Relaxed structures: Ta(110) on Ta-ended Ta2N(10−11) (ε-Fe2N structure)

The metal film is strained to fit the substrate, and the learned potential PET-MAD placed it. DFT then relaxed the substrate's upper half and the film's two nearest planes, with the rest of the film rigid.

The substrate's slab alone (27 N and 54 Ta atoms), relaxed in r2SCAN+rVV10:
81
Lattice="5.2859 4.9132 0 -11.0782 9.8264 0 0 0 29.0924" pbc="T T F"
N -6.467 6.242 5.5
N 0.75 6.242 5.5
N -8.397 11.155 5.5
Ta -4.422 5.923 5.64
Ta 2.795 5.923 5.64
Ta -6.352 10.836 5.64
Ta 0.628 1.229 5.957
N -2.792 4.616 6.042
N 4.425 4.616 6.042
Ta -1.303 6.143 5.957
N -4.723 9.529 6.042
Ta -3.233 11.056 5.957
Ta 2.87 3.144 6.505
Ta -6.277 8.058 6.505
Ta 0.939 8.058 6.505
N 0.734 3.155 6.614
N -8.413 8.068 6.614
N -1.196 8.068 6.614
Ta -1.4 3.26 6.89
Ta -3.331 8.173 6.89
Ta -5.261 13.086 6.89
Ta 0.833 5.086 7.452
Ta -8.315 9.999 7.452
Ta -1.098 9.999 7.452
Ta -3.265 5.369 8.083
Ta 3.951 5.369 8.083
Ta -5.196 10.282 8.083
Ta 0.946 2.275 8.646
Ta -0.985 7.189 8.646
Ta -2.916 12.102 8.646
N -1.193 2.412 8.883
N -3.124 7.325 8.883
N -5.054 12.238 8.883
Ta -5.249 7.405 9.107
Ta 1.968 7.405 9.107
Ta -7.18 12.318 9.107
N 0.506 5.871 9.438
N -8.641 10.784 9.438
N -1.424 10.784 9.438
Ta -0.965 4.348 9.728
Ta -10.112 9.261 9.728
Ta -2.895 9.261 9.728
N -3.102 4.453 9.996
N 4.115 4.453 9.996
N -5.033 9.366 9.996
Ta 1.961 4.552 10.254
Ta -7.187 9.465 10.254
Ta 0.03 9.465 10.254
Ta -0.971 1.519 10.885
Ta -2.902 6.432 10.885
Ta -4.832 11.345 10.885
Ta -7.156 6.652 11.349
Ta 0.061 6.652 11.349
Ta -9.087 11.566 11.349
Ta -2.892 3.59 11.917
Ta -4.823 8.503 11.917
Ta -6.754 13.416 11.917
N 2.179 3.701 12.209
N -6.969 8.614 12.209
N 0.248 8.614 12.209
Ta 0.037 3.816 12.583
Ta -9.111 8.729 12.583
Ta -1.894 8.729 12.583
N -1.418 2.256 12.878
N -3.349 7.17 12.878
N -5.28 12.083 12.878
Ta -4.84 5.694 13.056
Ta 2.377 5.694 13.056
Ta -6.771 10.607 13.056
N 0.281 5.758 13.413
N -8.866 10.671 13.413
N -1.649 10.671 13.413
Ta 0.149 0.963 13.546
Ta -1.782 5.876 13.546
Ta -3.713 10.789 13.546
Ta 2.456 2.78 14.043
Ta -6.691 7.693 14.043
Ta 0.525 7.693 14.043
Ta -2.147 3.291 14.545
Ta -4.078 8.204 14.545
Ta -6.009 13.117 14.545

The strained film alone (56 Ta atoms), relaxed in r2SCAN+rVV10:
56
Lattice="5.2859 4.9132 0 -11.0782 9.8264 0 0 0 29.0924" pbc="T T F"
Ta -1.468 1.91 16.647
Ta 1.211 2.963 16.647
Ta 3.89 4.016 16.647
Ta -1.54 4.717 16.647
Ta 1.139 5.77 16.647
Ta -4.292 6.472 16.647
Ta -1.613 7.525 16.647
Ta -7.043 8.227 16.647
Ta 1.066 8.578 16.647
Ta -4.364 9.28 16.647
Ta -9.795 9.982 16.647
Ta -1.685 10.332 16.647
Ta -7.116 11.034 16.647
Ta -4.436 12.087 16.647
Ta -0.093 1.033 18.902
Ta -2.845 2.787 18.902
Ta -0.166 3.84 18.902
Ta 2.514 4.893 18.902
Ta -2.917 5.595 18.902
Ta -0.238 6.648 18.902
Ta -5.669 7.35 18.902
Ta -2.989 8.402 18.902
Ta -8.42 9.104 18.902
Ta -0.31 9.455 18.902
Ta -5.741 10.157 18.902
Ta -3.062 11.21 18.902
Ta -8.492 11.912 18.902
Ta -5.813 12.965 18.902
Ta -1.469 1.91 21.214
Ta 1.211 2.963 21.214
Ta 3.89 4.016 21.214
Ta -1.541 4.718 21.214
Ta 1.138 5.771 21.214
Ta -4.292 6.472 21.214
Ta -1.613 7.525 21.214
Ta -7.044 8.227 21.214
Ta 1.066 8.578 21.214
Ta -4.365 9.28 21.214
Ta -9.795 9.982 21.214
Ta -1.686 10.333 21.214
Ta -7.116 11.035 21.214
Ta -4.437 12.087 21.214
Ta -0.093 1.033 23.544
Ta -2.844 2.787 23.544
Ta -0.165 3.84 23.544
Ta 2.514 4.893 23.544
Ta -2.917 5.595 23.544
Ta -0.238 6.648 23.544
Ta -5.668 7.35 23.544
Ta -2.989 8.403 23.544
Ta -8.42 9.104 23.544
Ta -0.31 9.455 23.544
Ta -5.74 10.157 23.544
Ta -3.061 11.21 23.544
Ta -8.492 11.912 23.544
Ta -5.813 12.965 23.544
